Relaxed structures from a DFT study of In on Zn's site at the intrinsic stacking fault on (111) in ZnTe (F-43m)

They can include metastable forms and reference structures, such as a clean host or a free molecule. Learned potentials proposed many of the starting structures, and made any amorphous part.

A guest at one site (InTe96Zn95, charge +1), relaxed in r2SCAN:
192
Lattice="12.9704 -7.4884 0 0 14.9769 0 0 0 28.2747" pbc="T T T"
Te 6.484 -3.744 2.625
Te 10.809 -3.745 2.627
Te 0 0 2.626
Te 4.323 0 2.627
Te 8.646 0 2.625
Te 2.162 3.744 2.627
Te 6.484 3.744 2.627
Te 10.809 3.744 2.625
Te 0 7.487 2.625
Te 4.323 7.488 2.625
Te 8.647 7.488 2.625
Te 2.161 11.233 2.627
Zn 8.646 -4.992 3.498
Zn 2.161 -1.248 3.5
Zn 6.485 -1.249 3.499
Zn 10.808 -1.248 3.498
Zn 0 2.495 3.5
Zn 4.323 2.495 3.5
Zn 8.647 2.496 3.498
Zn 2.162 6.241 3.499
Zn 6.486 6.241 3.498
Zn 10.808 6.24 3.499
Zn 0 9.983 3.498
Zn 4.323 9.984 3.498
Te 8.644 -4.991 6.149
Te 10.805 -1.247 6.149
Te 8.649 2.498 6.149
Te 6.488 6.242 6.149
Te 0 9.981 6.149
Te 4.323 9.981 6.149
Te 12.969 -4.992 6.154
Te 6.486 -1.249 6.151
Te 4.324 2.497 6.154
Te 2.161 6.241 6.151
Te 10.807 6.24 6.151
Te 2.161 13.727 6.154
Zn 8.647 -2.497 7.025
Zn 12.967 -2.493 7.016
Zn 2.162 1.248 7.014
Zn 6.49 1.248 7.016
Zn 10.808 1.248 7.024
Zn 4.326 4.996 7.016
Zn 8.646 4.992 7.025
Zn 12.968 4.987 7.015
Zn 2.161 8.737 7.025
Zn 6.485 8.736 7.024
Zn 10.803 8.737 7.015
Zn 4.325 12.476 7.016
Te 8.646 -2.496 9.68
Te 12.96 -2.488 9.672
Te 2.161 1.248 9.684
Te 10.808 1.248 9.678
Te 6.497 1.253 9.672
Te 4.334 5 9.672
Te 8.647 4.993 9.68
Te 12.968 4.978 9.672
Te 2.162 8.736 9.68
Te 6.485 8.737 9.678
Te 10.796 8.742 9.672
Te 4.325 12.467 9.672
Zn 4.338 -0.008 10.494
Zn 2.162 3.761 10.494
Zn 12.955 7.48 10.493
Zn 6.491 -3.749 10.563
Zn 10.805 -3.742 10.56
Zn 8.653 -0.003 10.563
Zn 6.488 3.746 10.56
Zn 10.803 3.739 10.563
Zn -0.001 7.495 10.563
Zn 4.324 7.495 10.563
Zn 8.64 7.486 10.563
Zn 2.162 11.229 10.56
Te 10.803 -3.741 13.226
Te 4.444 -0.07 13.187
Te 8.662 -0.006 13.226
Te 12.969 0.017 13.226
Te 6.491 3.747 13.226
Te 10.795 3.734 13.226
Te 2.162 3.884 13.187
Te 12.85 7.418 13.186
Te 4.326 7.505 13.226
Te 8.632 7.482 13.226
Te 2.162 11.226 13.225
Te 6.498 11.223 13.226
Zn 8.643 -2.494 14.139
In 2.162 1.248 14.127
Zn 10.809 1.248 14.138
Zn 8.65 4.995 14.139
Zn 2.162 8.733 14.139
Zn 6.485 8.737 14.138
Zn 12.911 -2.452 14.154
Zn 6.553 1.277 14.154
Zn 12.961 4.919 14.153
Zn 4.383 5.037 14.154
Zn 10.742 8.765 14.153
Zn 4.332 12.408 14.154
Te 10.798 -6.235 16.792
Te 8.647 -2.495 16.786
Te 12.961 -2.489 16.793
Te 10.809 1.248 16.786
Te 6.497 1.254 16.793
Te 4.334 5 16.793
Te 8.648 4.993 16.786
Te 2.162 8.736 16.786
Te 6.486 8.737 16.786
Te -0.001 12.469 16.792
Te 4.325 12.469 16.793
Te 2.162 1.249 16.928
Zn 6.496 -3.751 17.688
Zn 10.801 -3.739 17.694
Zn 4.385 -0.034 17.71
Zn 8.659 -0.005 17.688
Zn 10.8 3.738 17.687
Zn 2.163 3.816 17.71
Zn 6.495 3.75 17.694
Zn -0.001 7.501 17.688
Zn 4.325 7.501 17.688
Zn 8.637 7.484 17.687
Zn 12.91 7.454 17.71
Zn 2.162 11.223 17.694
Te 6.486 -3.745 20.323
Te 10.806 -3.743 20.326
Te 4.33 -0.003 20.337
Te 8.649 0 20.323
Te 6.488 3.746 20.326
Te 10.808 3.743 20.323
Te 2.162 3.751 20.337
Te 0 7.49 20.323
Te 4.324 7.49 20.323
Te 8.646 7.489 20.323
Te 12.965 7.485 20.336
Te 2.162 11.23 20.326
Zn 12.965 -4.989 21.212
Zn 6.496 -1.254 21.217
Zn 10.81 -1.246 21.212
Zn 4.33 2.5 21.213
Zn 8.649 2.495 21.212
Zn 12.968 2.496 21.212
Zn 6.485 6.243 21.212
Zn 10.798 6.234 21.217
Zn 2.162 6.253 21.217
Zn 4.326 9.984 21.212
Zn 8.646 9.983 21.212
Zn 2.162 13.722 21.212
Te 8.647 -4.993 23.85
Te 2.162 -1.248 23.85
Te 6.487 -1.249 23.854
Te 10.809 -1.248 23.85
Te 0 2.496 23.85
Te 4.324 2.496 23.851
Te 8.647 2.496 23.85
Te 2.162 6.242 23.854
Te 6.485 6.241 23.85
Te 10.807 6.239 23.854
Te 0 9.985 23.85
Te 4.324 9.985 23.85
Zn 10.808 -6.24 24.733
Zn 4.324 -2.497 24.733
Zn 8.649 -2.498 24.734
Zn 2.162 1.248 24.732
Zn 6.486 1.248 24.733
Zn 10.809 1.248 24.733
Zn 0 4.993 24.733
Zn 4.324 4.993 24.733
Zn 8.645 4.991 24.734
Zn 2.162 8.739 24.734
Zn 6.485 8.737 24.733
Zn 0 12.48 24.733
Te 10.809 -6.241 27.375
Te 4.323 -2.496 27.375
Te 8.648 -2.497 27.376
Te 2.162 1.248 27.375
Te 6.485 1.248 27.376
Te 10.809 1.248 27.375
Te 0 4.992 27.375
Te 4.323 4.992 27.376
Te 8.646 4.991 27.376
Te 2.162 8.737 27.376
Te 6.485 8.736 27.375
Te 0 12.481 27.375
Zn 6.485 -3.744 28.252
Zn 10.809 -3.745 28.254
Zn 0 0 28.253
Zn 4.323 0 28.253
Zn 8.647 0 28.252
Zn 2.162 3.744 28.253
Zn 6.484 3.744 28.254
Zn 10.809 3.744 28.252
Zn 0 7.488 28.252
Zn 4.323 7.488 28.252
Zn 8.647 7.488 28.252
Zn 2.162 11.233 28.254

A guest at one site (InTe96Zn95, charge +1), relaxed in r2SCAN:
192
Lattice="12.9704 -7.4884 0 0 14.9769 0 0 0 28.2747" pbc="T T T"
Te 6.481 -3.742 2.619
Te 10.807 -3.743 2.621
Te 0 0 2.622
Te 4.325 0 2.621
Te 8.647 0 2.623
Te 2.163 3.745 2.621
Te 6.489 3.746 2.619
Te 10.808 3.742 2.62
Te 0 7.483 2.619
Te 4.323 7.488 2.624
Te 8.645 7.489 2.62
Te 2.162 11.23 2.62
Zn 8.643 -4.99 3.484
Zn 2.164 -1.25 3.483
Zn 6.486 -1.248 3.496
Zn 10.808 -1.248 3.496
Zn 0 2.498 3.483
Zn 4.328 2.498 3.484
Zn 8.647 2.495 3.496
Zn 2.162 6.241 3.496
Zn 6.484 6.24 3.496
Zn 10.807 6.239 3.483
Zn 0 9.979 3.483
Zn 4.324 9.984 3.496
Te 8.634 -4.985 6.14
Te 2.171 -1.253 6.145
Te 0 2.505 6.145
Te 4.338 2.503 6.14
Te 10.801 6.235 6.145
Te 0 9.968 6.14
Te 6.486 -1.248 6.151
Te 10.808 -1.249 6.151
Te 8.648 2.495 6.151
Te 2.163 6.24 6.151
Te 6.485 6.241 6.151
Te 4.323 9.983 6.151
Zn 10.801 -6.237 6.957
Zn 4.335 -2.503 7.028
Zn 8.648 -2.491 7.029
Zn 6.49 1.244 7.029
Zn 10.804 1.245 7.029
Zn 2.17 1.252 6.957
Zn 0.001 5.004 7.028
Zn 4.323 4.997 7.029
Zn 8.637 4.986 7.028
Zn 2.167 8.734 7.029
Zn 6.481 8.733 7.029
Zn 0.001 12.471 6.956
Te 10.689 -6.172 9.639
Te 2.283 1.317 9.639
Te 0.001 12.341 9.638
Te 4.331 -2.5 9.683
Te 8.634 -2.487 9.682
Te 10.808 1.231 9.682
Te 6.501 1.255 9.682
Te 0.001 4.999 9.683
Te 4.338 5.002 9.683
Te 8.642 4.988 9.683
Te 2.164 8.72 9.682
Te 6.471 8.743 9.682
Zn 6.49 -3.747 10.592
Zn 10.801 -3.673 10.605
In 0.001 0 10.58
Zn 4.392 -0.029 10.605
Zn 8.648 -0.001 10.589
Zn 6.483 3.742 10.592
Zn 10.752 3.699 10.605
Zn 2.172 3.816 10.605
Zn 0.001 7.492 10.592
Zn 4.324 7.488 10.589
Zn 8.58 7.46 10.605
Zn 2.22 11.189 10.604
Te 6.487 -3.745 13.241
Te 10.809 -3.733 13.245
Te 4.335 -0.005 13.245
Te 8.648 0 13.238
Te 6.485 3.743 13.241
Te 10.8 3.738 13.245
Te 2.164 3.756 13.245
Te 0.001 7.489 13.241
Te 4.324 7.488 13.238
Te 8.637 7.483 13.245
Te 2.173 11.226 13.245
Te 0.001 0 13.381
Zn 8.639 -2.489 14.146
Zn 10.808 1.237 14.146
Zn 6.497 1.252 14.146
Zn 4.334 4.999 14.146
Zn 2.164 8.725 14.146
Zn 6.475 8.74 14.146
Zn 10.749 -6.206 14.168
Zn 4.333 -2.501 14.153
Zn 2.224 1.283 14.169
Zn 0.001 5.002 14.153
Zn 8.639 4.988 14.153
Zn 0.001 12.41 14.168
Te 10.802 -6.236 16.803
Te 4.325 -2.496 16.794
Te 8.646 -2.495 16.79
Te 6.488 1.249 16.79
Te 10.809 1.246 16.79
Te 2.17 1.252 16.804
Te 0.001 4.994 16.794
Te 4.326 4.994 16.79
Te 8.647 4.992 16.794
Te 2.163 8.735 16.79
Te 6.484 8.737 16.79
Te 0.001 12.473 16.803
Zn 6.488 -3.745 17.683
Zn 10.807 -3.735 17.687
Zn 0.001 0 17.681
Zn 4.334 -0.002 17.688
Zn 8.648 0 17.682
Zn 6.484 3.744 17.683
Zn 10.803 3.738 17.687
Zn 2.165 3.754 17.688
Zn 0.001 7.491 17.683
Zn 4.324 7.489 17.682
Zn 8.638 7.486 17.687
Zn 2.169 11.226 17.687
Te 6.486 -3.744 20.321
Te 10.808 -3.743 20.323
Te 0 0 20.318
Te 4.325 0 20.323
Te 8.647 0 20.32
Te 2.163 3.746 20.323
Te 6.485 3.744 20.321
Te 10.808 3.743 20.323
Te 0 7.489 20.321
Te 4.323 7.489 20.32
Te 8.645 7.489 20.323
Te 2.163 11.232 20.323
Zn 8.646 -4.992 21.204
Zn 2.163 -1.248 21.201
Zn 6.487 -1.249 21.203
Zn 10.809 -1.246 21.203
Zn 0 2.497 21.202
Zn 4.324 2.497 21.204
Zn 8.645 2.495 21.203
Zn 2.162 6.243 21.203
Zn 6.483 6.24 21.203
Zn 10.808 6.24 21.201
Zn 0 9.984 21.204
Zn 4.325 9.984 21.203
Te 8.646 -4.992 23.846
Te 2.161 -1.248 23.844
Te 6.485 -1.248 23.846
Te 10.808 -1.248 23.846
Te 0 2.496 23.844
Te 4.323 2.496 23.847
Te 8.646 2.496 23.846
Te 2.162 6.241 23.846
Te 6.484 6.24 23.846
Te 10.809 6.241 23.844
Te 0 9.985 23.846
Te 4.323 9.984 23.846
Zn 10.808 -6.24 24.723
Zn 4.323 -2.496 24.722
Zn 8.647 -2.496 24.724
Zn 2.161 1.248 24.723
Zn 6.485 1.248 24.724
Zn 10.808 1.248 24.724
Zn 0 4.992 24.722
Zn 4.323 4.993 24.724
Zn 8.647 4.993 24.722
Zn 2.162 8.737 24.724
Zn 6.485 8.736 24.724
Zn 0 12.481 24.723
Te 10.808 -6.24 27.371
Te 4.322 -2.496 27.369
Te 8.646 -2.496 27.371
Te 2.161 1.248 27.371
Te 6.485 1.248 27.371
Te 10.808 1.247 27.371
Te 0 4.991 27.369
Te 4.323 4.993 27.371
Te 8.647 4.993 27.369
Te 2.162 8.736 27.371
Te 6.484 8.737 27.371
Te 0 12.481 27.37
Zn 6.484 -3.744 28.242
Zn 10.808 -3.744 28.243
Zn 0 0 28.243
Zn 4.324 0 28.243
Zn 8.647 0 28.246
Zn 2.162 3.744 28.243
Zn 6.486 3.745 28.243
Zn 10.808 3.744 28.243
Zn 0 7.487 28.242
Zn 4.323 7.488 28.246
Zn 8.646 7.488 28.243
Zn 2.162 11.232 28.243

A guest at one site (InTe96Zn95, charge +1), relaxed in r2SCAN:
192
Lattice="12.9704 -7.4884 0 0 14.9769 0 0 0 28.2747" pbc="T T T"
Te 6.486 -3.745 2.632
Te 10.809 -3.744 2.632
Te 0 0 2.631
Te 4.323 0 2.632
Te 8.647 0 2.629
Te 2.162 3.744 2.632
Te 6.484 3.743 2.632
Te 10.809 3.744 2.632
Te 0 7.49 2.632
Te 4.323 7.488 2.629
Te 8.647 7.488 2.632
Te 2.162 11.233 2.631
Zn 8.648 -4.993 3.51
Zn 2.162 -1.248 3.509
Zn 6.486 -1.248 3.507
Zn 10.809 -1.248 3.507
Zn 0 2.496 3.509
Zn 4.323 2.496 3.51
Zn 8.647 2.496 3.507
Zn 2.162 6.241 3.507
Zn 6.485 6.24 3.508
Zn 10.809 6.24 3.509
Zn 0 9.986 3.51
Zn 4.324 9.984 3.507
Te 8.648 -4.993 6.157
Te 2.162 -1.248 6.157
Te 6.486 -1.248 6.154
Te 10.808 -1.248 6.154
Te 0 2.496 6.157
Te 4.323 2.496 6.157
Te 8.648 2.496 6.154
Te 2.163 6.24 6.154
Te 6.485 6.241 6.154
Te 10.809 6.24 6.157
Te 0 9.985 6.157
Te 4.324 9.984 6.154
Zn 10.81 -6.241 7.031
Zn 4.325 -2.497 7.027
Zn 8.647 -2.496 7.029
Zn 2.162 1.248 7.031
Zn 6.486 1.248 7.029
Zn 10.809 1.247 7.029
Zn 0 4.994 7.027
Zn 4.324 4.993 7.029
Zn 8.646 4.992 7.027
Zn 2.162 8.736 7.028
Zn 6.485 8.737 7.029
Zn 0 12.481 7.031
Te 10.808 -6.24 9.684
Te 4.327 -2.498 9.678
Te 8.646 -2.495 9.679
Te 2.164 1.249 9.684
Te 6.488 1.249 9.679
Te 10.809 1.245 9.679
Te 0.001 4.995 9.678
Te 4.326 4.993 9.679
Te 8.645 4.991 9.678
Te 2.163 8.734 9.679
Te 6.484 8.737 9.679
Te 0.001 12.479 9.684
Zn 0.001 0 10.548
Zn 2.167 11.229 10.55
Zn 6.487 -3.745 10.56
Zn 10.809 -3.739 10.55
Zn 4.329 -0.002 10.55
Zn 8.648 0 10.559
Zn 2.163 3.749 10.55
Zn 6.485 3.743 10.56
Zn 10.805 3.741 10.55
Zn 0.001 7.49 10.56
Zn 4.324 7.488 10.559
Zn 8.643 7.486 10.55
Te 6.488 -3.746 13.224
Te 10.808 -3.731 13.217
Te 0.001 -0.001 13.23
Te 4.337 -0.006 13.216
Te 8.648 0 13.223
Te 6.485 3.743 13.225
Te 10.798 3.736 13.216
Te 2.164 3.757 13.217
Te 0.001 7.49 13.225
Te 4.324 7.488 13.223
Te 8.636 7.483 13.217
Te 2.174 11.224 13.216
Zn 10.795 -6.232 14.044
Zn 2.177 1.256 14.043
Zn 0.001 12.463 14.043
Zn 4.328 -2.499 14.108
Zn 8.643 -2.492 14.112
Zn 6.492 1.25 14.112
Zn 10.808 1.241 14.112
Zn 0.001 4.996 14.108
Zn 4.329 4.996 14.112
Zn 8.644 4.99 14.108
Zn 2.164 8.729 14.112
Zn 6.48 8.738 14.112
Te 10.689 -6.171 16.734
Te 2.283 1.317 16.733
Te 0.001 12.341 16.733
Te 4.332 -2.501 16.771
Te 8.636 -2.487 16.774
Te 10.807 1.233 16.774
Te 6.501 1.253 16.774
Te 0.001 5.001 16.771
Te 4.336 5.002 16.774
Te 8.64 4.988 16.771
Te 2.165 8.721 16.774
Te 6.472 8.742 16.774
Zn 6.492 -3.748 17.681
Zn 10.804 -3.67 17.695
In 0.001 -0.001 17.67
Zn 4.392 -0.032 17.695
Zn 8.648 0 17.681
Zn 6.481 3.741 17.681
Zn 10.749 3.702 17.695
Zn 2.169 3.818 17.695
Zn 0.001 7.495 17.681
Zn 4.324 7.488 17.68
Zn 8.581 7.457 17.695
Zn 2.224 11.19 17.695
Te 6.484 -3.744 20.319
Te 10.801 -3.737 20.326
Te 4.334 0.003 20.325
Te 8.647 0 20.32
Te 6.487 3.745 20.319
Te 10.807 3.734 20.325
Te 2.17 3.751 20.325
Te 0 7.487 20.319
Te 4.324 7.488 20.319
Te 8.636 7.492 20.325
Te 2.165 11.222 20.325
Te 0 0 20.465
Zn 8.638 -4.987 21.218
Zn 2.223 -1.283 21.243
Zn 6.496 -1.253 21.217
Zn 10.808 -1.236 21.218
Zn 4.333 2.501 21.217
Zn 8.638 2.489 21.217
Zn 0 2.567 21.243
Zn 6.474 6.235 21.218
Zn 10.746 6.205 21.244
Zn 2.163 6.252 21.217
Zn 0 9.974 21.217
Zn 4.333 9.978 21.217
Te 8.645 -4.991 23.853
Te 2.168 -1.252 23.87
Te 6.487 -1.249 23.854
Te 10.808 -1.247 23.854
Te 0 2.503 23.87
Te 4.325 2.497 23.853
Te 8.646 2.495 23.854
Te 2.162 6.242 23.854
Te 6.484 6.24 23.854
Te 10.803 6.237 23.871
Te 0 9.982 23.853
Te 4.325 9.983 23.854
Zn 10.802 -6.236 24.744
Zn 4.334 -2.503 24.749
Zn 8.648 -2.495 24.741
Zn 6.486 1.246 24.741
Zn 10.807 1.248 24.741
Zn 2.168 1.252 24.744
Zn 0 5.005 24.749
Zn 4.322 4.993 24.741
Zn 8.636 4.986 24.749
Zn 2.163 8.737 24.741
Zn 6.485 8.735 24.741
Zn 0 12.473 24.744
Te 10.808 -6.24 27.382
Te 4.325 -2.497 27.385
Te 8.647 -2.496 27.38
Te 2.162 1.248 27.382
Te 6.485 1.248 27.38
Te 10.808 1.249 27.38
Te 0 4.995 27.385
Te 4.323 4.992 27.38
Te 8.645 4.991 27.386
Te 2.162 8.737 27.38
Te 6.485 8.736 27.38
Te 0 12.48 27.382
Zn 6.488 -3.746 28.264
Zn 10.808 -3.743 28.264
Zn 0 0 28.263
Zn 4.325 0 28.264
Zn 8.647 0 28.261
Zn 2.162 3.745 28.264
Zn 6.482 3.743 28.264
Zn 10.808 3.743 28.264
Zn 0 7.492 28.264
Zn 4.323 7.488 28.261
Zn 8.646 7.488 28.264
Zn 2.162 11.232 28.264

A guest at one site (InTe96Zn95, charge +1), relaxed in r2SCAN:
192
Lattice="12.9704 -7.4884 0 0 14.9769 0 0 0 28.2747" pbc="T T T"
Zn 6.495 -3.751 0.003
Zn 10.8 -3.74 0.003
Zn 4.386 -0.036 0.029
Zn 8.658 -0.005 0.003
Zn 6.495 3.749 0.004
Zn 10.8 3.737 0.003
Zn 2.162 3.816 0.029
Zn -0.001 7.499 0.003
Zn 4.325 7.5 0.003
Zn 8.637 7.483 0.003
Zn 12.909 7.452 0.029
Zn 2.162 11.222 0.004
Te 6.487 -3.745 2.639
Te 10.807 -3.743 2.638
Te 8.649 0 2.639
Te 6.488 3.745 2.639
Te 10.808 3.743 2.639
Te 0 7.49 2.639
Te 4.325 7.49 2.639
Te 8.646 7.488 2.639
Te 2.162 11.23 2.639
Te 4.33 -0.004 2.656
Te 2.163 3.751 2.656
Te 12.965 7.485 2.656
Zn 8.647 -4.994 3.527
Zn 12.964 -4.988 3.53
Zn 6.497 -1.254 3.535
Zn 10.81 -1.247 3.527
Zn 4.331 2.5 3.53
Zn 8.648 2.495 3.527
Zn 6.485 6.242 3.527
Zn 10.798 6.234 3.534
Zn 2.163 6.253 3.534
Zn -0.001 9.984 3.527
Zn 4.326 9.985 3.527
Zn 2.163 13.721 3.53
Te 8.648 -4.992 6.165
Te 2.162 -1.248 6.168
Te 6.488 -1.249 6.171
Te 10.81 -1.248 6.165
Te 0 2.497 6.168
Te 4.325 2.497 6.168
Te 8.647 2.496 6.166
Te 2.162 6.243 6.171
Te 6.486 6.241 6.166
Te 10.807 6.239 6.171
Te 0.001 9.985 6.165
Te 4.324 9.985 6.166
Zn 10.808 -6.24 7.049
Zn 4.325 -2.497 7.049
Zn 8.65 -2.497 7.05
Zn 2.162 1.248 7.048
Zn 6.487 1.248 7.049
Zn 10.809 1.248 7.047
Zn 0 4.994 7.049
Zn 4.325 4.994 7.049
Zn 8.645 4.991 7.05
Zn 2.162 8.74 7.05
Zn 6.486 8.737 7.047
Zn 0 12.48 7.049
Te 10.809 -6.24 9.691
Te 4.324 -2.496 9.691
Te 8.648 -2.496 9.691
Te 2.162 1.249 9.691
Te 6.486 1.249 9.691
Te 10.809 1.249 9.689
Te 0 4.993 9.691
Te 4.324 4.993 9.691
Te 8.647 4.992 9.692
Te 2.162 8.738 9.692
Te 6.486 8.737 9.689
Te 0.001 12.481 9.691
Zn 6.486 -3.744 10.573
Zn 10.81 -3.744 10.574
Zn 0 0 10.573
Zn 4.324 0 10.574
Zn 8.648 0.001 10.573
Zn 2.162 3.745 10.573
Zn 6.486 3.745 10.574
Zn 10.809 3.744 10.573
Zn 0 7.489 10.573
Zn 4.324 7.489 10.573
Zn 8.647 7.489 10.573
Zn 2.162 11.234 10.574
Te 6.485 -3.744 13.229
Te 10.809 -3.744 13.23
Te 0 0 13.23
Te 4.324 0 13.23
Te 8.648 0.001 13.229
Te 2.162 3.745 13.23
Te 6.486 3.745 13.231
Te 10.809 3.744 13.229
Te 0 7.489 13.229
Te 4.324 7.489 13.229
Te 8.647 7.489 13.229
Te 2.162 11.233 13.231
Zn 10.808 -6.24 14.112
Zn 4.324 -2.496 14.112
Zn 8.646 -2.495 14.111
Zn 2.162 1.248 14.112
Zn 6.486 1.248 14.112
Zn 10.809 1.248 14.114
Zn 0 4.993 14.112
Zn 4.324 4.993 14.112
Zn 8.648 4.993 14.111
Zn 2.162 8.736 14.111
Zn 6.485 8.737 14.114
Zn 0 12.481 14.112
Te 10.807 -6.24 16.772
Te 4.324 -2.498 16.772
Te 8.644 -2.494 16.77
Te 2.162 1.248 16.773
Te 6.487 1.249 16.772
Te 10.809 1.248 16.774
Te -0.001 4.994 16.772
Te 4.325 4.994 16.772
Te 8.651 4.994 16.771
Te 2.162 8.732 16.77
Te 6.486 8.737 16.774
Te 0 12.479 16.772
Zn 10.805 -3.742 17.639
Zn 4.326 -0.001 17.639
Zn 2.162 3.747 17.639
Zn 6.49 3.747 17.64
Zn 12.969 7.487 17.639
Zn 2.162 11.228 17.639
Zn 6.486 -3.745 17.651
Zn 8.648 0 17.651
Zn 10.809 3.743 17.65
Zn 0 7.489 17.65
Zn 4.325 7.489 17.651
Zn 8.646 7.489 17.65
Te 6.485 -3.746 20.304
Te 10.795 -3.737 20.294
Te 4.332 -0.005 20.299
Te 8.648 0 20.304
Te 10.809 3.742 20.304
Te 2.162 3.754 20.298
Te 6.499 3.752 20.294
Te -0.001 7.489 20.304
Te 4.325 7.489 20.304
Te 8.646 7.489 20.304
Te 12.962 7.483 20.298
Te 2.162 11.216 20.294
Zn 12.963 -4.988 21.11
Zn 4.331 2.5 21.111
Zn 2.162 13.719 21.111
Zn 6.496 -1.255 21.181
Zn 10.81 -1.243 21.183
Zn 8.651 2.492 21.183
Zn 12.965 2.494 21.183
Zn 6.484 6.246 21.183
Zn 10.798 6.233 21.18
Zn 2.162 6.253 21.18
Zn 4.329 9.983 21.183
Zn 8.643 9.981 21.182
Te 12.851 -4.924 23.792
Te 6.493 -1.253 23.836
Te 10.797 -1.239 23.836
Te 8.662 2.501 23.837
Te 12.968 2.48 23.836
Te 4.444 2.565 23.793
Te 2.162 6.249 23.835
Te 6.498 6.25 23.836
Te 10.801 6.235 23.835
Te 4.326 9.969 23.837
Te 8.633 9.99 23.836
Te 2.161 13.59 23.793
Zn 8.653 -2.5 24.74
In 2.162 1.247 24.732
Zn 10.809 1.247 24.739
Zn 8.642 4.988 24.74
Zn 2.162 8.742 24.74
Zn 6.485 8.736 24.739
Zn 12.964 -2.425 24.752
Zn 6.551 1.217 24.753
Zn 12.91 4.949 24.753
Zn 4.331 5.065 24.753
Zn 10.742 8.705 24.753
Zn 4.383 12.438 24.754
Te 8.646 -2.496 27.379
Te 12.963 -2.49 27.384
Te 10.809 1.247 27.379
Te 6.496 1.251 27.385
Te 4.332 4.999 27.385
Te 8.649 4.993 27.38
Te 12.969 4.981 27.385
Te 2.162 8.734 27.38
Te 6.486 8.736 27.379
Te 10.799 8.739 27.385
Te 4.326 12.47 27.386
Te 2.162 1.248 27.527
